Relaxed structures: F-43m InSb(110) on I-42d CuInS2(110)

3 cells of InSb(110) on 2 of CuInS2(110), with [1-1-2] along [1-10]; the film is strained by −1.8% and −2.8% in the plane and +1.9% along its normal. The learned potential PET-MAD placed the film on the substrate, for up to three pairs of terminations. DFT then relaxed up to 6 Å on each side of the interface, with the rest of the substrate held and the rest of the film rigid, and the same atoms of each slab alone.

The interface (24 Cu, 54 In, 48 S and 30 Sb atoms), relaxed in r2SCAN+rVV10:
156
Lattice="4.4591 6.3681 0 -9.0945 6.3681 0 0 0 60.48" pbc="T T F"
S 1.046 3.769 7.604
S -1.272 10.137 7.604
S -1.075 0.843 7.728
S -3.393 7.211 7.728
In -5.427 5.997 8.336
In 1.35 5.997 8.336
Cu -0.854 2.984 8.404
Cu -3.172 9.352 8.404
Cu -4.719 3.312 9.586
Cu 2.058 3.312 9.586
S -2.435 3.916 9.673
S -4.753 10.284 9.673
In -9.027 6.399 9.753
In -2.251 6.399 9.753
S -6.765 7.344 9.893
S 0.012 7.344 9.893
S -5.639 4.064 11.579
S 1.138 4.064 11.579
In -1.183 3.179 11.688
Cu -5.688 6.367 11.688
Cu 1.089 6.367 11.688
In -3.501 9.547 11.688
S -3.504 7.072 11.813
S 3.273 7.072 11.813
S -6.908 7.072 13.525
S -0.131 7.072 13.525
Cu 0 0 13.637
In -4.547 3.184 13.637
In 2.229 3.184 13.637
Cu -2.318 6.368 13.637
S -2.231 4.072 13.75
S -4.549 10.441 13.75
S -1.072 0.888 15.468
S -3.39 7.256 15.468
Cu -1.159 3.184 15.581
In -5.706 6.368 15.581
In 1.071 6.368 15.581
Cu -3.477 9.552 15.581
S 1.028 3.888 15.694
S -1.29 10.256 15.694
S -2.36 3.888 17.412
S -4.678 10.256 17.412
In 0 0 17.524
Cu -4.547 3.184 17.524
Cu 2.23 3.184 17.524
In -2.318 6.368 17.524
S -6.778 7.256 17.637
S -0.001 7.257 17.637
S -5.619 4.072 19.355
S 1.157 4.073 19.355
In -1.159 3.184 19.468
Cu -5.706 6.368 19.468
Cu 1.071 6.368 19.468
In -3.477 9.552 19.468
S -3.519 7.072 19.581
S 3.257 7.072 19.581
S -6.908 7.072 21.299
S -0.131 7.072 21.299
Cu 0 0 21.411
In -4.547 3.184 21.411
In 2.23 3.184 21.411
Cu -2.318 6.368 21.411
S -2.231 4.072 21.524
S -4.549 10.441 21.524
S -1.072 0.888 23.242
S -3.39 7.256 23.242
Cu -1.159 3.184 23.355
In -5.706 6.368 23.355
In 1.071 6.368 23.355
Cu -3.477 9.552 23.355
S 1.028 3.888 23.468
S -1.29 10.256 23.468
S -4.748 10.284 25.093
S -2.292 3.811 25.244
In -2.295 6.274 25.238
In -0.023 0.017 25.307
Cu -4.49 3.171 25.26
Cu 2.171 3.199 25.366
S -0.015 7.25 25.42
S -6.808 7.273 25.419
In -3.314 9.472 26.929
S -5.516 4.094 27.103
S 1.177 4.147 27.216
S -3.613 7.032 27.186
Cu 0.97 6.429 27.345
In -1.097 3.204 27.371
Cu -5.891 6.356 27.358
S 3.194 7.095 27.371
Cu -8.694 6.188 28.558
Cu -2.251 6.443 28.872
S -4.274 10.344 28.972
S -6.875 7.242 29.241
S -0.146 7.22 29.192
In -6.68 9.71 29.261
S -2.372 4.155 29.36
In -0.452 9.698 29.432
In -3.94 7.118 30.849
In -8.213 5.931 31.33
Sb 2.705 4.81 31.615
In 0.373 6.332 31.557
Sb -5.709 4.775 31.682
Sb -2.015 4.915 31.827
Sb 0.764 1.328 33.667
Sb -3.872 7.771 33.742
In -1.462 2.992 33.832
Sb 0.62 7.897 33.868
In -6.132 9.421 33.863
In -1.68 9.454 33.87
In -8.382 6.295 36.15
In -3.864 6.295 36.15
In 0.654 6.295 36.15
Sb -6.122 4.658 36.15
Sb -1.604 4.658 36.15
Sb 2.914 4.658 36.15
Sb 0.684 1.474 38.501
In -1.576 3.111 38.501
Sb -3.892 7.842 38.501
Sb 0.626 7.842 38.501
In -6.152 9.479 38.501
In -1.634 9.479 38.501
Sb -6.122 4.658 40.852
Sb -1.604 4.658 40.852
Sb 2.914 4.658 40.852
In -8.382 6.295 40.852
In -3.864 6.295 40.852
In 0.654 6.295 40.852
Sb 0.684 1.474 43.203
In -1.576 3.111 43.203
Sb -3.892 7.842 43.203
Sb 0.626 7.842 43.203
In -6.152 9.479 43.203
In -1.634 9.479 43.203
Sb -6.122 4.658 45.554
Sb -1.604 4.658 45.554
Sb 2.914 4.658 45.554
In -8.382 6.295 45.554
In -3.864 6.295 45.554
In 0.654 6.295 45.554
Sb 0.684 1.474 47.905
In -1.576 3.111 47.905
Sb -3.892 7.842 47.905
Sb 0.626 7.842 47.905
In -6.152 9.479 47.905
In -1.634 9.479 47.905
Sb -6.113 4.703 50.213
Sb -1.595 4.703 50.213
Sb 2.923 4.703 50.213
In -8.376 6.359 50.325
In -3.858 6.359 50.325
In 0.66 6.359 50.325
In -1.566 2.631 52.062
In -6.143 8.999 52.062
In -1.625 8.999 52.062
Sb 0.695 1.238 52.89
Sb -3.882 7.606 52.89
Sb 0.636 7.606 52.89

The strained slab of F-43m InSb(110) alone (30 In and 30 Sb atoms), relaxed in r2SCAN+rVV10:
60
Lattice="4.4591 6.3681 0 -9.0945 6.3681 0 0 0 35.84" pbc="T T F"
Sb -6.119 4.438 7.045
Sb -1.601 4.439 7.045
Sb 2.917 4.439 7.045
In -3.862 5.84 7.884
In 0.656 5.84 7.885
In -3.92 12.208 7.884
In -1.57 3.212 9.608
In -6.146 9.58 9.609
In -1.628 9.581 9.608
Sb 0.693 1.549 9.741
Sb -3.884 7.917 9.741
Sb 0.634 7.917 9.742
Sb -6.116 4.676 12.043
Sb -1.599 4.676 12.043
Sb 2.919 4.676 12.043
In -8.377 6.314 12.043
In -3.859 6.314 12.043
In 0.659 6.314 12.043
Sb 0.69 1.492 14.394
In -1.57 3.129 14.394
Sb -3.887 7.861 14.394
Sb 0.631 7.861 14.394
In -6.147 9.498 14.394
In -1.629 9.498 14.394
Sb -6.116 4.676 16.745
Sb -1.599 4.676 16.745
Sb 2.919 4.676 16.745
In -8.377 6.314 16.745
In -3.859 6.314 16.745
In 0.659 6.314 16.745
Sb 0.69 1.492 19.096
In -1.57 3.129 19.096
Sb -3.887 7.861 19.096
Sb 0.631 7.861 19.096
In -6.147 9.498 19.096
In -1.629 9.498 19.096
Sb -6.116 4.676 21.447
Sb -1.599 4.676 21.447
Sb 2.919 4.676 21.447
In -8.377 6.314 21.447
In -3.859 6.314 21.447
In 0.659 6.314 21.447
Sb 0.69 1.492 23.798
In -1.57 3.129 23.798
Sb -3.887 7.861 23.798
Sb 0.631 7.861 23.798
In -6.147 9.498 23.798
In -1.629 9.498 23.798
Sb -6.107 4.721 26.106
Sb -1.59 4.721 26.106
Sb 2.928 4.722 26.106
In -8.371 6.377 26.218
In -3.853 6.377 26.218
In 0.665 6.377 26.218
In -1.561 2.649 27.956
In -6.137 9.017 27.956
In -1.619 9.017 27.956
Sb 0.7 1.256 28.783
Sb -3.877 7.624 28.783
Sb 0.641 7.624 28.783
